Relaxed point defects in ZnGa2GeN4 (P1)

Each is one defect in a periodic cell, named by the atoms that it adds and removes. Nearby atoms may have rearranged, and its site needn't be the most stable one. Unless it was free, the lattice is the bulk crystal's, which may come from another functional.

One N vacancy (Ga16Ge8N31Zn8, charge -3), loosely relaxed in r2SCAN:
63
Lattice="-6.3739 5.5014 -5.1832 -6.3754 5.5005 5.1842 6.3806 5.5084 5.1823" pbc="T T T"
Ga -3.181 4.624 -2.582
Ga -7.961 7.305 -2.61
Zn -4.787 7.334 -2.599
N -6.43 6.35 -2.02
N -3.121 6.4 -1.895
Ga -1.607 9.255 -0.169
Ga -1.589 3.656 -0.002
Zn -6.349 6.405 0.001
Ge -3.166 6.489 -0.035
Ga -7.973 9.168 0.01
Ga -4.782 9.184 0.02
N -1.681 1.836 0.625
N -3.154 4.678 0.616
N -8.068 7.351 0.642
N -4.68 7.36 0.559
N -1.678 7.385 0.635
N -9.549 10.172 0.632
N -0.014 4.503 0.703
N -6.399 10 0.725
N -3.25 10.205 0.732
N 0.031 9.996 0.759
Ga -8.048 13.132 2.519
Ga -3.169 4.644 2.585
Ge -0.015 4.617 2.582
Ga -7.944 7.211 2.589
Zn -4.835 7.3 2.559
Zn 1.632 7.276 2.572
Ga -1.581 7.353 2.561
Ga -3.215 10.131 2.649
Ge 0.025 10.102 2.602
Ge -6.412 10.156 2.594
Zn -4.805 12.845 2.572
Ga 3.283 4.278 2.725
N -6.41 6.245 3.124
N -0.054 6.365 3.138
N -6.509 11.924 3.125
N -1.558 3.678 3.213
N -7.933 9.138 3.21
N -1.554 9.197 3.23
N 1.597 9.239 3.224
N -4.872 9.278 3.246
N 1.438 3.748 3.275
N 3.261 6.286 3.289
N -3.134 6.441 3.269
N -3.131 11.936 3.309
Zn -6.359 6.358 5.126
Ge -3.187 6.465 5.145
Zn -6.389 11.956 5.136
Zn 0.025 6.42 5.156
Ge 3.185 6.424 5.161
Ga -4.779 9.171 5.197
Ga -1.562 9.192 5.225
Ga 1.611 9.181 5.172
Ge -3.196 11.95 5.181
Ga -4.779 14.67 5.177
N -4.699 7.341 5.741
N -1.662 7.326 5.722
N 1.7 7.358 5.73
N 0.05 10.027 5.844
N -3.189 10.167 5.788
N -4.696 12.846 5.752
Ge -0.042 9.844 7.851
N 1.713 9.252 8.435

One N vacancy (Ga16Ge8N31Zn8, charge +1), loosely relaxed in r2SCAN:
63
Lattice="-6.3739 5.5014 -5.1832 -6.3754 5.5005 5.1842 6.3806 5.5084 5.1823" pbc="T T T"
Ga -3.196 4.616 -2.592
Ga -7.976 7.315 -2.606
Zn -4.788 7.333 -2.434
N -6.421 6.349 -2.076
N -3.116 6.416 -1.898
Zn -0.094 0.842 -0.06
Ga -1.591 3.665 -0.001
Zn -6.374 6.418 -0.031
Ge -3.172 6.452 -0.014
Ga -7.98 9.199 0.008
Ga -4.776 9.172 0.003
Ga -1.584 9.155 0.008
N -4.688 7.342 0.525
N -1.679 1.843 0.629
N -3.167 4.662 0.634
N -1.661 7.336 0.639
N -8.072 7.355 0.626
N -9.588 10.206 0.625
N -3.171 10.163 0.628
N 0.034 4.428 0.706
N -6.374 9.988 0.714
N 0.015 10.002 0.701
Zn -4.78 7.327 2.523
Ga -3.196 4.632 2.618
Ge 0.007 4.592 2.581
Ga 3.203 4.622 2.602
Ga -7.959 7.312 2.568
Ga -1.577 7.305 2.59
Zn 1.591 7.332 2.575
Ge -6.366 10.092 2.587
Ga -3.181 10.114 2.606
Ge 0.02 10.093 2.578
Ga -7.934 12.811 2.568
Zn -4.785 12.83 2.568
N -0.042 6.332 3.148
N -1.555 3.676 3.216
N 1.573 3.762 3.217
N -6.407 6.353 3.158
N -7.932 9.174 3.212
N -4.807 9.242 3.237
N -1.535 9.179 3.215
N 1.568 9.274 3.235
N -6.414 11.835 3.154
N -3.146 6.433 3.305
N 3.256 6.412 3.293
N -3.125 11.907 3.295
Zn -0.006 6.408 5.161
Ge -3.294 6.547 5.184
Ge 3.174 6.455 5.16
Ga -4.745 9.126 5.173
Ga -1.564 9.173 5.192
Ga 1.607 9.169 5.183
Zn -6.343 11.895 5.158
Ge -3.195 11.959 5.162
Ga -4.767 14.659 5.173
N 1.678 7.347 5.741
N -4.691 12.844 5.75
N -1.706 7.356 5.812
N -3.17 10.146 5.811
N 0.014 10.011 5.892
Ge 0.024 10.102 7.766
N -1.537 9.177 8.401
N 1.569 9.265 8.411

One N vacancy (Ga16Ge8N31Zn8, charge -1), loosely relaxed in r2SCAN:
63
Lattice="-6.3739 5.5014 -5.1832 -6.3754 5.5005 5.1842 6.3806 5.5084 5.1823" pbc="T T T"
Ga -7.941 7.311 -2.607
Zn -4.737 7.3 -2.617
N -6.382 6.356 -2.023
Ge -3.227 6.537 -0.072
Ga -1.613 3.689 0.018
Zn -6.347 6.419 0.01
Zn -0.023 6.424 -0.003
Ga -1.59 9.14 0.011
Ga -7.956 9.155 -0.006
Ga -4.79 9.154 0.031
N -9.566 10.116 0.502
N -1.68 1.847 0.636
N -8.065 7.339 0.635
N -3.178 10.174 0.628
N 0.004 4.482 0.716
N -3.18 4.67 0.657
N -4.744 7.379 0.673
N -1.668 7.369 0.705
N -6.387 10.004 0.72
N 0.004 9.995 0.704
Ga -9.502 10.33 2.504
Ga -8.132 12.614 2.534
Ga -3.209 4.618 2.6
Ge 0.021 4.596 2.585
Ga 3.186 4.603 2.62
Ga -7.976 7.313 2.581
Zn -4.82 7.312 2.63
Ga -1.567 7.31 2.603
Zn 1.612 7.38 2.569
Ge -6.376 10.094 2.598
Ga -3.182 10.119 2.601
Ge 0.041 10.111 2.577
Zn -4.827 12.825 2.562
N -1.537 3.671 3.207
N 1.571 3.728 3.247
N -6.475 6.292 3.165
N -0.01 6.344 3.158
N -7.94 9.184 3.223
N -1.528 9.2 3.222
N 1.644 9.354 3.21
N -6.475 11.842 3.165
N -3.133 6.414 3.288
N 3.24 6.407 3.299
N -4.808 9.281 3.254
N -3.125 11.924 3.29
Ge -3.178 6.435 5.144
Zn -6.368 6.401 5.165
Zn 0.024 6.419 5.167
Ge 3.188 6.465 5.169
Ga -4.775 9.165 5.194
Ga -1.581 9.178 5.19
Ga 1.634 9.2 5.173
Ge -3.195 11.963 5.167
Ga -4.791 14.649 5.154
N -4.68 7.334 5.744
N 1.689 7.363 5.734
N -4.702 12.837 5.742
N -1.674 7.357 5.754
N -3.176 10.171 5.823
N 0.005 9.992 5.886
Ge -0.03 10.047 7.759
N -1.602 9.075 8.388
N 1.537 9.25 8.396

One N vacancy (Ga16Ge8N31Zn8, charge -2, atomic moments summing to 0.7 μB), loosely relaxed in r2SCAN:
63
Lattice="-6.3739 5.5014 -5.1832 -6.3754 5.5005 5.1842 6.3806 5.5084 5.1823" pbc="T T T"
Ga -3.199 4.598 -2.575
Ga -7.968 7.302 -2.611
Zn -4.822 7.324 -2.601
N -6.447 6.334 -2.004
N -3.183 6.363 -1.882
Ga -1.52 9.205 -0.124
Ga -1.594 3.656 -0.001
Zn -6.352 6.39 0.017
Ge -3.182 6.471 -0.026
Ga -7.961 9.167 0.009
Ga -4.776 9.174 -0.001
N -1.68 1.833 0.623
N -3.161 4.671 0.629
N -8.066 7.346 0.636
N -4.684 7.358 0.56
N -1.677 7.368 0.63
N -9.538 10.172 0.638
N -0.014 4.505 0.694
N -6.382 10.004 0.715
N -3.176 10.16 0.656
N 0.054 10.003 0.767
Ga -3.173 4.643 2.596
Ge -0.021 4.615 2.574
Ga -7.937 7.237 2.583
Ga -1.573 7.345 2.564
Zn 1.639 7.258 2.573
Zn -4.798 7.35 2.558
Ga -3.196 10.132 2.611
Ge 0.029 10.092 2.615
Ge -6.424 10.183 2.581
Zn -4.823 12.856 2.567
Ga -8.167 13.074 2.556
N -6.373 6.345 3.147
N -0.049 6.359 3.141
N -6.549 11.964 3.112
N -1.559 3.673 3.213
N -7.936 9.153 3.21
N -1.552 9.19 3.231
N -4.866 9.325 3.221
N 1.449 3.748 3.253
N 3.296 6.245 3.268
N -3.124 6.443 3.281
N 1.584 9.214 3.25
N -3.144 11.934 3.288
Zn -6.348 6.387 5.149
Ge 3.204 6.412 5.14
Zn -6.379 11.943 5.124
Zn 0.018 6.423 5.16
Ge -3.186 6.467 5.155
Ga -4.791 9.175 5.165
Ga -1.566 9.188 5.22
Ga 1.605 9.163 5.207
Ge -3.193 11.953 5.163
Ga -4.756 14.666 5.186
N 1.713 7.327 5.725
N -4.691 7.356 5.744
N -4.691 12.84 5.75
N -1.669 7.339 5.761
N -3.196 10.167 5.764
N 0.032 10 5.916
Ga -3.135 9.796 7.791
Ge -0.026 9.983 7.924
N 1.689 9.262 8.44

One Zn vacancy (Ga16Ge8N32Zn7, charge -2), relaxed in r2SCAN:
63
Lattice="-6.3739 5.5014 -5.1832 -6.3754 5.5005 5.1842 6.3806 5.5084 5.1823" pbc="T T T"
Ga -7.933 7.291 -2.651
Zn -4.816 7.311 -2.66
Ga -3.194 4.617 -2.584
N -6.425 6.328 -2.004
N -3.129 6.411 -1.89
Ga -1.576 3.632 0.011
Zn -6.364 6.398 0.005
Ge -3.198 6.457 -0.022
Ga -7.967 9.165 0.009
Ga -4.773 9.159 -0.003
Ga -1.567 9.195 0.01
N -3.183 4.669 0.626
N -1.693 7.344 0.62
N -8.06 7.356 0.637
N -4.688 7.351 0.567
N -9.549 10.165 0.626
N -3.18 10.167 0.627
N -1.769 1.898 0.665
N 0.001 4.502 0.702
N -6.372 9.985 0.708
N 0.003 9.857 0.757
Ga -3.193 4.613 2.6
Ge 0.009 4.6 2.573
Ga 3.183 4.622 2.598
Ga -7.93 7.284 2.609
Zn -4.806 7.313 2.615
Ga -1.582 7.318 2.561
Zn 1.598 7.348 2.551
Ge -6.368 10.1 2.583
Ga -3.186 10.122 2.603
Ge 0.015 10.104 2.554
Ga -7.957 12.811 2.566
Zn -4.777 12.834 2.559
N -6.414 6.346 3.086
N -0.041 6.351 3.128
N -1.543 3.672 3.219
N 1.556 3.769 3.234
N -7.927 9.177 3.214
N -1.559 9.173 3.228
N -4.813 9.278 3.228
N 1.575 9.273 3.242
N -6.42 11.847 3.15
N -3.114 6.406 3.295
N 3.24 6.417 3.296
N -3.116 11.915 3.292
Zn 0.014 6.403 5.14
Ge -3.214 6.475 5.173
Ge 3.209 6.475 5.174
Ga -4.789 9.126 5.18
Ga 1.601 9.15 5.185
Ga -1.586 9.155 5.201
Zn -6.354 11.928 5.164
Ge -3.173 11.964 5.16
Ga -4.795 14.695 5.181
N 1.661 7.324 5.731
N -4.672 12.85 5.727
N -1.649 7.326 5.808
N -4.628 7.386 5.772
N -3.169 10.177 5.811
N 0.007 9.969 5.889
Ge 0.013 10.137 7.781
N -1.555 9.172 8.396
N 1.568 9.261 8.41

One Zn vacancy (Ga16Ge8N32Zn7, charge -1, atomic moments summing to 0.7 μB), loosely relaxed in r2SCAN:
63
Lattice="-6.3739 5.5014 -5.1832 -6.3754 5.5005 5.1842 6.3806 5.5084 5.1823" pbc="T T T"
Ga -3.196 4.607 -2.579
Ga -7.945 7.292 -2.643
Zn -4.829 7.302 -2.617
N -6.428 6.327 -2.008
N -3.135 6.413 -1.904
Ga -1.59 3.639 0.007
Zn -6.366 6.397 0.008
Ge -3.199 6.463 -0.028
Ga -7.964 9.144 0.009
Ga -4.773 9.165 -0.012
Ga -1.563 9.202 0.01
N -4.692 7.355 0.548
N -3.188 4.675 0.617
N -8.063 7.34 0.649
N -1.693 7.349 0.614
N -9.556 10.145 0.626
N -3.182 10.169 0.623
N -1.767 1.902 0.67
N -0.009 4.497 0.705
N -6.377 9.987 0.702
N 0.01 9.88 0.751
Ga -3.197 4.6 2.587
Ge 0.001 4.599 2.577
Ga 3.19 4.627 2.607
Ga -7.925 7.284 2.623
Zn -4.794 7.325 2.577
Ga -1.577 7.319 2.551
Zn 1.596 7.343 2.562
Ge -6.374 10.098 2.576
Ga -3.185 10.123 2.595
Ge 0.015 10.096 2.554
Ga -7.951 12.817 2.583
Zn -4.777 12.829 2.566
N -0.048 6.348 3.139
N -6.386 6.36 3.101
N -6.42 11.842 3.149
N -1.549 3.669 3.219
N 1.557 3.764 3.219
N -7.928 9.176 3.213
N -1.559 9.171 3.224
N -4.814 9.273 3.223
N 1.571 9.27 3.244
N -3.12 6.402 3.277
N 3.244 6.417 3.302
N -3.118 11.909 3.298
Ge -3.165 6.407 5.13
Zn 0.009 6.403 5.145
Ge 3.206 6.475 5.177
Ga -4.799 9.196 5.156
Ga -1.579 9.171 5.192
Ga 1.597 9.154 5.186
Zn -6.361 11.929 5.164
Ge -3.179 11.962 5.166
Ga -4.805 14.671 5.179
N 1.654 7.328 5.739
N -4.68 12.836 5.739
N -1.69 7.342 5.816
N -4.54 7.428 5.811
N -3.176 10.16 5.813
N 0.004 9.974 5.9
Ge 0.021 10.141 7.792
N -1.549 9.179 8.396
N 1.568 9.257 8.411

One Ga vacancy (Ga15Ge8N32Zn8, charge -3), relaxed in r2SCAN:
63
Lattice="-6.3739 5.5014 -5.1832 -6.3754 5.5005 5.1842 6.3806 5.5084 5.1823" pbc="T T T"
Ga -3.187 4.6 -2.57
Ga -7.95 7.318 -2.599
Zn -4.776 7.372 -2.609
N -6.427 6.328 -2.025
N -3.119 6.4 -1.891
Ga -4.768 9.178 -0.064
Ga -1.576 3.649 -0.001
Zn -6.356 6.41 -0.014
Ge -3.188 6.461 -0.023
Ga -7.958 9.156 0.002
Ga -1.596 9.185 -0.043
N -3.179 4.658 0.616
N -8.06 7.342 0.629
N -4.681 7.345 0.57
N -1.684 7.348 0.638
N -9.553 10.164 0.635
N -3.174 10.172 0.641
N -1.67 1.845 0.654
N -0.008 4.49 0.714
N -6.379 9.989 0.714
N 0.008 9.996 0.716
Ga -3.192 4.623 2.596
Ge 0.035 4.576 2.606
Ga -7.999 7.244 2.587
Zn -4.797 7.333 2.572
Ga -1.576 7.314 2.574
Zn 1.616 7.266 2.563
Ge -6.36 10.087 2.581
Ga -3.193 10.127 2.625
Ge 0.007 10.099 2.583
Ga -7.943 12.844 2.591
Zn -4.79 12.847 2.586
N -6.414 6.333 3.144
N -0.062 6.341 3.15
N -1.599 3.683 3.215
N -7.912 9.172 3.211
N -4.821 9.249 3.232
N -1.538 9.165 3.212
N 1.557 9.274 3.228
N -6.413 11.822 3.151
N 1.427 3.675 3.27
N -3.128 6.418 3.299
N 3.229 6.566 3.341
N -3.126 11.944 3.272
Ge 3.188 6.469 5.125
Zn -6.367 6.407 5.155
Zn 0.022 6.41 5.16
Ge -3.187 6.463 5.173
Ga 1.589 9.147 5.173
Ga -4.742 9.189 5.228
Ga -1.622 9.198 5.237
Zn -6.361 11.909 5.161
Ge -3.186 11.921 5.166
Ga -4.781 14.663 5.169
N -3.178 10.162 5.632
N -4.697 7.335 5.738
N -4.688 12.851 5.728
N -1.675 7.343 5.818
N 1.677 7.346 5.773
N 0.012 9.991 5.897
Ge -0.015 10.074 7.786
N 1.597 9.29 8.412
N -1.382 9.08 8.461

One Ga vacancy (Ga15Ge8N32Zn8, charge -2, atomic moments summing to 0.7 μB), loosely relaxed in r2SCAN:
63
Lattice="-6.3739 5.5014 -5.1832 -6.3754 5.5005 5.1842 6.3806 5.5084 5.1823" pbc="T T T"
Ga -3.186 4.609 -2.578
Ga -7.947 7.313 -2.603
Zn -4.747 7.38 -2.622
N -6.4 6.353 -2.031
N -3.118 6.404 -1.891
Ga -1.58 3.652 0.001
Zn -6.359 6.405 -0.013
Ge -3.184 6.46 -0.023
Ga -7.964 9.153 0.006
Ga -4.765 9.174 -0.018
Ga -1.579 9.174 -0.039
N -1.675 1.84 0.641
N -3.176 4.659 0.617
N -8.066 7.336 0.625
N -4.685 7.341 0.564
N -1.683 7.345 0.641
N -9.551 10.164 0.631
N -3.171 10.162 0.641
N -0.007 4.487 0.71
N -6.383 9.984 0.712
N 0.014 9.999 0.718
Zn 1.587 7.296 2.547
Ga -3.189 4.624 2.596
Ge 0.009 4.598 2.589
Ga -7.981 7.233 2.568
Zn -4.798 7.324 2.573
Ga -1.579 7.325 2.576
Ge -6.366 10.074 2.581
Ga -3.189 10.123 2.636
Ge 0.016 10.107 2.582
Ga -7.942 12.847 2.588
Zn -4.797 12.841 2.588
N -6.419 6.325 3.146
N -6.422 11.81 3.149
N -1.579 3.679 3.214
N -0.06 6.349 3.152
N -7.931 9.146 3.21
N -4.822 9.244 3.224
N -1.53 9.179 3.215
N 1.566 9.269 3.231
N 1.426 3.69 3.288
N -3.126 6.419 3.298
N 3.2 6.559 3.348
N -3.124 11.945 3.265
Zn -6.358 6.405 5.154
Zn 0.012 6.411 5.166
Ge -3.183 6.465 5.171
Ge 3.181 6.45 5.175
Ga -4.741 9.189 5.214
Ga -1.624 9.202 5.242
Ga 1.589 9.156 5.181
Zn -6.362 11.911 5.156
Ge -3.193 11.918 5.158
Ga -4.777 14.665 5.165
N -3.184 10.165 5.648
N -4.693 7.34 5.737
N -4.689 12.852 5.725
N -1.674 7.347 5.817
N 1.675 7.347 5.765
N 0.012 9.994 5.897
Ge -0.011 10.067 7.785
N 1.602 9.283 8.408
N -1.395 9.091 8.458

One Ge vacancy (Ga16Ge7N32Zn8, charge -4), relaxed in r2SCAN:
63
Lattice="-6.3739 5.5014 -5.1832 -6.3754 5.5005 5.1842 6.3806 5.5084 5.1823" pbc="T T T"
Ga -3.187 4.613 -2.584
Ga -7.969 7.353 -2.592
Zn -4.814 7.378 -2.619
N -6.437 6.33 -2.051
N -3.112 6.382 -1.881
Ga -7.948 9.169 -0.052
Ga -4.79 9.159 -0.073
Zn -6.36 6.41 -0.045
Zn 0.019 6.375 0.049
Ge -3.202 6.454 -0.018
Ga -1.607 9.174 -0.004
Ga -1.542 3.689 0.051
N -0.004 4.519 0.525
N -1.683 1.833 0.632
N -3.197 4.66 0.628
N -8.044 7.324 0.645
N -4.708 7.322 0.584
N -1.707 7.368 0.627
N -9.559 10.179 0.643
N -3.168 10.184 0.643
N -6.374 9.974 0.737
N 0.002 9.981 0.71
Ga -3.139 4.596 2.617
Ga 3.123 4.607 2.619
Ga -7.962 7.306 2.573
Zn -4.781 7.329 2.577
Ga -1.516 7.257 2.592
Zn 1.548 7.275 2.555
Ge -6.37 10.095 2.619
Ga -3.206 10.109 2.596
Ge -0.002 10.088 2.589
Ga -7.965 12.821 2.593
Zn -4.777 12.847 2.592
N -6.419 11.867 3.139
N -6.426 6.344 3.155
N -0.021 6.485 3.206
N -7.953 9.154 3.194
N -4.802 9.243 3.215
N -1.581 9.207 3.214
N 1.575 9.302 3.232
N -1.783 3.548 3.298
N 1.762 3.628 3.291
N -3.14 6.416 3.295
N 3.266 6.423 3.3
N -3.144 11.877 3.291
Zn 0.019 6.375 5.093
Zn -6.37 6.414 5.173
Ge -3.188 6.46 5.161
Ge 3.188 6.464 5.167
Ga -4.835 9.184 5.224
Ga -1.6 9.161 5.179
Ga 1.603 9.153 5.169
Ge -3.174 11.958 5.152
Ga -4.758 14.679 5.162
N -4.697 7.328 5.729
N -4.66 12.874 5.723
N -1.705 7.361 5.844
N 1.702 7.354 5.774
N -3.169 10.171 5.812
N -0.001 9.986 5.881
Ge 0.008 10.109 7.759
N -1.512 9.189 8.397
N 1.541 9.295 8.407

One Ge vacancy (Ga16Ge7N32Zn8, charge -3, atomic moments summing to 0.7 μB), relaxed in r2SCAN:
63
Lattice="-6.3739 5.5014 -5.1832 -6.3754 5.5005 5.1842 6.3806 5.5084 5.1823" pbc="T T T"
Ga -3.188 4.605 -2.583
Ga -7.959 7.366 -2.589
Zn -4.823 7.408 -2.613
N -6.432 6.332 -2.044
N -3.129 6.385 -1.892
Ga -4.782 9.153 -0.067
Zn -6.358 6.41 -0.038
Ge -3.208 6.448 -0.028
Ga -7.959 9.156 -0.046
Ga -1.605 9.174 -0.012
Ga -1.535 3.698 0.059
N -1.683 1.841 0.635
N -0.008 4.549 0.567
N -3.199 4.658 0.623
N -8.045 7.32 0.647
N -4.702 7.323 0.586
N -1.703 7.358 0.617
N -9.565 10.174 0.643
N -3.163 10.178 0.648
N -6.375 9.962 0.735
N 0 9.979 0.705
Zn 1.617 7.3 2.531
Ga -3.154 4.578 2.612
Ga 3.131 4.598 2.619
Ga -7.952 7.302 2.577
Zn -4.786 7.326 2.579
Ga -1.594 7.281 2.553
Ge -6.37 10.087 2.618
Ga -3.204 10.1 2.602
Ge 0.005 10.102 2.578
Ga -7.969 12.813 2.583
Zn -4.771 12.836 2.583
N -6.419 11.862 3.118
N -6.422 6.334 3.159
N -7.949 9.152 3.201
N -4.804 9.241 3.226
N -1.554 9.173 3.215
N 1.562 9.267 3.226
N -1.755 3.579 3.292
N 1.713 3.683 3.285
N -3.138 6.4 3.295
N 3.269 6.416 3.3
N -0.012 6.601 3.256
N -3.128 11.874 3.29
Zn 0.02 6.337 5.171
Zn -6.37 6.416 5.175
Ge -3.2 6.456 5.166
Ge 3.198 6.459 5.169
Ga -4.845 9.196 5.237
Ga -1.601 9.163 5.191
Ga 1.606 9.155 5.175
Zn -6.355 11.884 5.185
Ge -3.17 11.95 5.152
Ga -4.763 14.675 5.157
N -4.698 7.338 5.733
N -4.664 12.865 5.719
N -1.69 7.346 5.82
N 1.692 7.343 5.752
N -3.167 10.165 5.811
N 0.001 9.983 5.879
Ge 0.007 10.101 7.757
N -1.518 9.178 8.39
N 1.538 9.279 8.403

One interstitial N atom (Ga16Ge8N33Zn8, charge +1, atomic moments summing to 1.5 μB), loosely relaxed in r2SCAN:
65
Lattice="-6.3739 5.5014 -5.1832 -6.3754 5.5005 5.1842 6.3806 5.5084 5.1823" pbc="T T T"
Ga -3.202 4.65 -2.603
Ga -7.984 7.324 -2.607
Zn -4.81 7.35 -2.624
N -6.447 6.364 -2.055
N -3.154 6.436 -1.897
Zn -6.408 6.527 -0.052
Ga -1.625 3.681 -0.017
Ge -3.192 6.495 -0.033
Ga -1.527 9.092 -0.021
Ga -8.006 9.183 -0.01
Ga -4.781 9.178 -0.018
N -4.701 7.363 0.548
N -1.694 1.863 0.629
N -3.21 4.689 0.617
N -1.668 7.311 0.634
N -8.098 7.388 0.628
N -3.089 10.045 0.607
N -9.575 10.196 0.616
N -0.034 4.48 0.699
N -6.403 9.976 0.697
N -0.004 10.009 0.692
Ga -7.956 7.338 2.55
Ga -3.219 4.639 2.597
Ge -0.009 4.599 2.563
Zn -4.809 7.35 2.55
Ga -1.6 7.324 2.568
Zn 1.574 7.353 2.585
Ge -6.388 10.109 2.569
Ga -3.2 10.122 2.587
Ge -0.027 10.131 2.555
Ga -7.979 12.821 2.553
Zn -4.832 12.85 2.825
N -0.058 6.351 3.135
N -1.581 3.69 3.199
N 1.543 3.782 3.224
N -6.442 6.373 3.16
N -7.955 9.19 3.204
N -1.559 9.185 3.211
N -4.832 9.286 3.208
N 1.544 9.308 3.212
N -6.473 11.841 3.16
N -3.153 6.431 3.283
N 3.255 6.409 3.262
N -3.134 11.917 3.307
Zn -0.242 6.315 5.085
Ge 3.42 6.265 5.084
Ge -3.253 6.485 5.148
Ga 1.496 9.51 5.111
Zn -6.351 6.422 5.152
Ga -4.812 9.177 5.156
Ga -1.614 9.201 5.181
Zn -6.371 11.887 5.175
Ge -3.199 11.965 5.18
Ga -4.78 14.693 5.192
N -4.733 7.372 5.74
N -4.707 12.862 5.743
N -1.76 7.381 5.807
N 1.101 7.77 5.817
N -3.216 10.173 5.796
N 1.829 6.718 5.925
N -0.11 10.166 5.883
Ga -3.21 10.098 7.75
Ge -0.02 10.147 7.753
N -1.554 9.18 8.376
N 1.538 9.304 8.415

One interstitial N atom (Ga16Ge8N33Zn8, charge +3), loosely relaxed in r2SCAN:
65
Lattice="-6.3739 5.5014 -5.1832 -6.3754 5.5005 5.1842 6.3806 5.5084 5.1823" pbc="T T T"
Ga -8.359 7.57 -2.755
Zn -4.427 7.591 -2.728
N -6.569 6.237 -2.188
N -3.129 6.423 -1.877
N -6.24 7.03 -1.423
Ga -1.581 3.727 -0.014
Ge -3.167 6.46 -0.008
Ga -7.965 9.201 0.023
Ga -4.775 9.208 0.012
Ga -1.619 9.161 -0.016
N -1.697 1.871 0.593
N -3.187 4.678 0.631
Zn -6.316 6.454 0.615
N -4.622 7.395 0.616
N -1.669 7.356 0.637
N -9.56 10.18 0.634
N -3.169 10.184 0.628
N 0.001 4.507 0.715
N -8.068 7.383 0.669
N -6.374 10.005 0.709
N 0.004 9.979 0.672
Ge 0.018 9.717 2.469
Ge 0.002 4.633 2.573
Ga -3.242 4.692 2.601
Ga -1.605 7.264 2.571
Zn 1.595 7.289 2.559
Ga -7.99 7.36 2.635
Ga -9.555 10.14 2.589
Ge -6.365 10.12 2.576
Ga -3.201 10.125 2.584
Ga -7.922 12.809 2.58
Zn -4.833 12.831 2.572
Zn -4.768 7.392 2.665
N -6.433 6.347 3.126
N -1.591 3.741 3.222
N 1.573 3.835 3.246
N -0.05 6.364 3.165
N -7.931 9.212 3.22
N -1.568 9.161 3.225
N -4.813 9.303 3.24
N -6.417 11.85 3.172
N -3.149 6.444 3.319
N 3.24 6.442 3.297
N 1.584 9.287 3.262
N -3.104 11.906 3.314
Ge 3.159 6.457 5.147
Zn -6.363 6.425 5.172
Zn 0.009 6.425 5.173
Ge -3.179 6.464 5.177
Ga -4.785 9.207 5.173
Ga -1.587 9.175 5.217
Ga 1.599 9.174 5.222
Zn -6.343 11.926 5.169
Ge -3.173 11.973 5.192
Ga -4.736 14.663 5.157
N -4.7 7.364 5.738
N -1.682 7.361 5.828
N 1.688 7.358 5.759
N -3.168 10.182 5.807
N -4.673 12.862 5.75
N 0 9.996 5.925
Ge 0.001 10.067 7.817
Ga -3.164 10.173 7.775
N -1.569 9.176 8.402
N 1.572 9.264 8.415

One interstitial N atom (Ga16Ge8N33Zn8, charge -1), loosely relaxed in r2SCAN:
65
Lattice="-6.3739 5.5014 -5.1832 -6.3754 5.5005 5.1842 6.3806 5.5084 5.1823" pbc="T T T"
Ga -3.225 4.574 -2.584
Ga -7.957 7.337 -2.62
Zn -4.783 7.357 -2.612
N -6.43 6.391 -2.009
N -3.186 6.337 -1.881
Ga -1.598 3.676 -0.03
Zn -6.367 6.436 -0.013
Ge -3.177 6.478 -0.024
Ga -7.967 9.183 0.003
Ga -4.769 9.187 -0.026
Ga -1.518 9.23 0.123
N -4.682 7.373 0.524
N -1.681 1.864 0.619
N -3.161 4.68 0.616
N -8.081 7.358 0.621
N -9.555 10.17 0.63
N -3.175 10.185 0.639
N -0.031 4.515 0.673
N -1.694 7.381 0.668
N -6.371 9.991 0.691
N 0.062 10.066 0.811
Ga -8.058 12.657 2.447
Ge -0.043 4.627 2.548
Ga 2.966 4.7 2.498
Zn -4.734 7.428 2.517
Zn 1.583 7.363 2.544
Ga -3.115 4.658 2.574
Ga -7.941 7.294 2.562
Ga -1.575 7.382 2.627
Ge -6.374 10.114 2.555
Ga -3.169 10.163 2.641
Zn -4.839 12.896 2.567
Ge 0.007 10.135 2.67
N -0.04 6.369 3.104
N -6.467 11.859 3.117
N -1.55 3.694 3.212
N 1.454 3.787 3.224
N -6.335 6.491 3.161
N -7.935 9.17 3.189
N -4.815 9.32 3.201
N -3.147 11.986 3.25
N -3.135 6.445 3.252
N 3.251 6.428 3.287
N -1.552 9.227 3.312
N 1.551 9.255 3.271
Zn 0.055 6.399 5.103
Ge -3.205 6.451 5.114
Ga -4.815 9.187 5.13
Zn -6.399 11.967 5.129
Ge -3.223 12.017 5.111
Zn -6.347 6.439 5.18
Ge 3.194 6.467 5.161
Ga 1.603 9.179 5.206
Ga -4.783 14.706 5.183
Ga -1.622 9.182 5.531
N -1.649 7.234 5.684
N -4.665 7.385 5.744
N 1.689 7.354 5.74
N -3.3 10.257 5.713
N -4.719 12.89 5.719
N 0.064 10.056 5.958
N -2.026 8.984 7.719
Ge 0.224 10.245 7.825
N 1.726 9.322 8.429
N -1.025 9.292 8.715
